Relaxed structures: I4/mcm Mo2B(001) on Fm-3m BaO(100)

1 cell of Mo2B(001) on 2 of BaO(100), with [100] along [001]; the film is strained by −0.3% and −0.3% in the plane and +0.3% along its normal. The learned potential PET-MAD placed the film on the substrate, for up to three pairs of terminations. DFT then relaxed up to 6 Å on each side of the interface, with the rest of the substrate held and the rest of the film rigid, and the same atoms of each slab alone.

The interface (10 B, 14 Ba, 20 Mo and 14 O atoms), relaxed in r2SCAN+rVV10:
58
Lattice="3.9007 3.9007 0 -3.9007 3.9007 0 0 0 43.2" pbc="T T F"
Ba -0.001 3.9 6.97
Ba 3.9 3.9 6.97
O -1.955 5.843 7.108
O 1.946 5.843 7.108
O -0.007 3.905 9.641
O 3.893 3.905 9.641
Ba -1.947 1.954 9.699
Ba 1.953 1.954 9.699
Ba 0 0 12.479
O -1.95 1.95 12.479
O 1.95 1.95 12.479
Ba 0 3.901 12.479
O 0 0 15.238
Ba -1.95 1.95 15.238
Ba 1.95 1.95 15.238
O 0 3.901 15.238
Ba 0 0 17.996
O -1.95 1.95 17.996
O 1.95 1.95 17.996
Ba 0 3.901 17.996
Ba -1.947 1.947 20.748
Ba -1.952 5.845 20.741
O 0.007 0.014 20.781
O 0.02 3.888 20.787
O -1.974 2.021 23.208
Ba -3.885 3.887 23.623
Ba -0.001 3.89 23.622
O -1.944 5.849 23.889
B -1.943 5.851 25.316
B -1.944 1.952 25.943
Mo 0.067 2.489 26.784
Mo 2.497 3.842 26.782
Mo -2.483 3.961 26.786
Mo -0.052 5.312 26.784
B -1.943 1.95 27.862
B -1.942 5.852 28.189
Mo -0.053 1.341 29.14
Mo -1.333 3.84 29.14
Mo 1.349 3.962 29.141
Mo 0.069 6.461 29.14
B -1.942 5.852 30.132
B -1.943 1.95 30.546
Mo 0.085 2.57 31.521
Mo 2.58 3.823 31.523
Mo -2.563 3.98 31.52
Mo -0.071 5.23 31.522
B -1.943 1.95 32.504
B -1.943 5.85 32.927
Mo -0.076 1.342 33.906
Mo -1.336 3.814 33.907
Mo 1.349 3.984 33.904
Mo 0.092 6.457 33.903
B -1.944 5.851 34.846
B -1.947 1.949 35.52
Mo 0.168 2.588 36.19
Mo 2.6 3.739 36.191
Mo -2.595 4.062 36.189
Mo -0.157 5.202 36.186

The strained slab of I4/mcm Mo2B(001) alone (10 B and 20 Mo atoms), relaxed in r2SCAN+rVV10:
30
Lattice="3.9007 3.9007 0 -3.9007 3.9007 0 0 0 24" pbc="T T F"
B -1.938 1.946 6.92
B -1.938 5.846 6.937
Mo 0.017 2.569 7.655
Mo -2.562 3.901 7.655
Mo 2.586 3.891 7.655
Mo 0.007 5.223 7.656
B -1.938 1.946 8.788
B -1.938 5.846 8.905
Mo -0.025 1.344 10.008
Mo -1.337 3.859 10.009
Mo 1.361 3.933 10.009
Mo 0.05 6.448 10.009
B -1.938 5.847 11.051
B -1.939 1.945 11.387
Mo 0.089 2.565 12.385
Mo 2.584 3.818 12.388
Mo -2.559 3.975 12.385
Mo -0.067 5.224 12.386
B -1.938 1.945 13.369
B -1.939 5.844 13.792
Mo -0.072 1.336 14.77
Mo -1.331 3.809 14.771
Mo 1.353 3.979 14.769
Mo 0.096 6.452 14.768
B -1.939 5.845 15.71
B -1.943 1.944 16.385
Mo 0.172 2.583 17.055
Mo 2.604 3.734 17.056
Mo -2.591 4.057 17.053
Mo -0.153 5.197 17.05

The interface (10 B, 14 Ba, 20 Mo and 14 O atoms), relaxed in r2SCAN+rVV10:
58
Lattice="3.9007 3.9007 0 -3.9007 3.9007 0 0 0 43.2" pbc="T T F"
Ba -0.001 3.9 7.021
Ba 3.9 3.9 7.021
O -1.955 5.843 7.16
O 1.946 5.843 7.16
O -0.007 3.905 9.693
O 3.893 3.905 9.693
Ba -1.947 1.954 9.751
Ba 1.953 1.954 9.751
Ba 0 0 12.531
O -1.95 1.95 12.531
O 1.95 1.95 12.531
Ba 0 3.901 12.531
O 0 0 15.289
Ba -1.95 1.95 15.289
Ba 1.95 1.95 15.289
O 0 3.901 15.289
Ba 0 0 18.048
O -1.95 1.95 18.048
O 1.95 1.95 18.048
Ba 0 3.901 18.048
Ba -1.904 1.94 20.778
Ba 1.908 1.954 20.779
O 0.011 3.921 20.776
O -0.007 7.775 20.776
Ba -0.03 4.057 23.442
Ba 0.039 7.63 23.44
O -1.645 1.94 23.724
O 1.657 1.943 23.724
Mo -1.424 1.792 25.777
Mo 1.438 2.088 25.776
Mo 0.1 4.463 26.153
Mo -0.085 7.22 26.152
B -1.943 3.89 26.85
B 1.958 3.89 27.349
Mo 0.081 0.639 28.334
Mo -0.064 3.239 28.334
Mo -1.337 5.762 28.317
Mo 1.352 5.917 28.317
B 1.958 3.889 29.334
B -1.942 3.889 29.714
Mo -1.32 1.876 30.715
Mo 1.337 2.002 30.715
Mo 0.067 4.515 30.693
Mo -0.05 7.165 30.694
B -1.942 3.889 31.699
B 1.958 3.89 32.056
Mo 0.052 0.603 33.08
Mo -0.035 3.275 33.081
Mo -1.329 5.795 33.081
Mo 1.343 5.883 33.081
B 1.959 3.888 34.199
B -1.942 3.89 34.309
Mo -1.32 1.938 35.428
Mo 1.338 1.942 35.43
Mo 0.01 4.509 35.428
Mo 0.007 7.168 35.429
B -1.943 3.888 36.129
B 1.958 3.888 36.095

The strained slab of I4/mcm Mo2B(001) alone (10 B and 20 Mo atoms), relaxed in r2SCAN+rVV10:
30
Lattice="3.9007 3.9007 0 -3.9007 3.9007 0 0 0 24" pbc="T T F"
Mo -1.315 1.809 6.961
Mo 1.335 2.063 6.96
Mo 0.137 4.509 6.96
Mo -0.117 7.162 6.96
B -1.94 3.886 7.779
B 1.961 3.886 8.272
Mo 0.079 0.59 9.239
Mo -0.059 3.281 9.239
Mo -1.336 5.767 9.239
Mo 1.355 5.905 9.239
B 1.96 3.886 10.264
B -1.941 3.886 10.633
Mo -1.316 1.872 11.629
Mo 1.336 1.999 11.628
Mo 0.073 4.51 11.629
Mo -0.054 7.161 11.629
B -1.94 3.885 12.62
B 1.96 3.886 12.977
Mo 0.054 0.6 14.001
Mo -0.033 3.271 14.002
Mo -1.327 5.791 14.002
Mo 1.345 5.88 14.002
B 1.961 3.885 15.12
B -1.94 3.886 15.23
Mo -1.318 1.935 16.35
Mo 0.012 4.505 16.35
Mo 1.339 1.939 16.351
Mo 0.009 7.164 16.35
B -1.941 3.885 17.05
B 1.96 3.885 17.016

The interface (10 B, 14 Ba, 20 Mo and 14 O atoms), relaxed in r2SCAN+rVV10:
58
Lattice="3.9007 3.9007 0 -3.9007 3.9007 0 0 0 43.2" pbc="T T F"
Ba -0.001 3.9 6.599
Ba 3.9 3.9 6.599
O -1.955 5.843 6.737
O 1.946 5.843 6.737
Ba -1.947 1.954 9.329
Ba 1.953 1.954 9.329
O -0.007 3.905 9.271
O 3.893 3.905 9.271
Ba 0 0 12.109
O -1.95 1.95 12.109
O 1.95 1.95 12.109
Ba 0 3.901 12.109
O 0 0 14.867
Ba -1.95 1.95 14.867
Ba 1.95 1.95 14.867
O 0 3.901 14.867
Ba 0 0 17.625
O -1.95 1.95 17.625
O 1.95 1.95 17.625
Ba 0 3.901 17.625
Ba -1.946 1.947 20.366
O 0.024 3.894 20.413
O 3.882 3.886 20.415
Ba -1.947 5.843 20.377
O -1.925 2.07 22.834
Ba -3.886 3.89 23.236
Ba 0 3.886 23.236
O -1.941 5.845 23.514
B -1.942 5.842 24.939
Mo 0.044 1.449 26.45
Mo -1.458 3.919 26.448
Mo -0.025 6.316 26.45
Mo 1.475 3.85 26.451
B -1.941 5.835 27.633
B 1.961 5.834 27.68
Mo 0.049 2.552 28.781
Mo 2.579 3.845 28.781
Mo -2.558 3.923 28.781
Mo -0.029 5.216 28.78
B 1.961 5.835 29.802
B -1.941 5.833 30.162
Mo -0.069 1.312 31.169
Mo -1.318 3.806 31.17
Mo 1.339 3.963 31.167
Mo 0.087 6.454 31.167
B -1.941 5.833 32.142
B 1.959 5.833 32.58
Mo 0.072 2.551 33.56
Mo 2.578 3.819 33.561
Mo -2.561 3.946 33.56
Mo -0.053 5.214 33.559
B 1.959 5.832 34.575
B -1.942 5.833 34.853
Mo -0.038 1.339 35.883
Mo -1.355 3.84 35.883
Mo 1.367 3.927 35.884
Mo 0.053 6.419 35.884
B -1.947 5.833 36.612

The strained slab of I4/mcm Mo2B(001) alone (10 B and 20 Mo atoms), relaxed in r2SCAN+rVV10:
30
Lattice="3.9007 3.9007 0 -3.9007 3.9007 0 0 0 24" pbc="T T F"
B -1.929 5.838 6.539
Mo -0.028 1.336 7.292
Mo -1.327 3.838 7.292
Mo 1.371 3.938 7.292
Mo 0.072 6.44 7.292
B -1.929 5.838 8.347
B -1.928 1.938 8.613
Mo 0.081 2.542 9.618
Mo 2.577 3.829 9.617
Mo -2.533 3.947 9.618
Mo -0.037 5.234 9.617
B -1.928 1.938 10.618
B -1.929 5.838 11.022
Mo -0.057 1.316 11.999
Mo -1.306 3.81 12.001
Mo 1.351 3.967 11.998
Mo 0.099 6.458 11.998
B -1.929 5.838 12.972
B -1.929 1.937 13.41
Mo 0.084 2.556 14.39
Mo 2.59 3.824 14.392
Mo -2.549 3.95 14.39
Mo -0.041 5.218 14.39
B -1.93 1.936 15.406
B -1.93 5.838 15.684
Mo -0.026 1.343 16.714
Mo -1.343 3.844 16.713
Mo 1.379 3.931 16.714
Mo 0.065 6.423 16.714
B -1.934 5.837 17.442
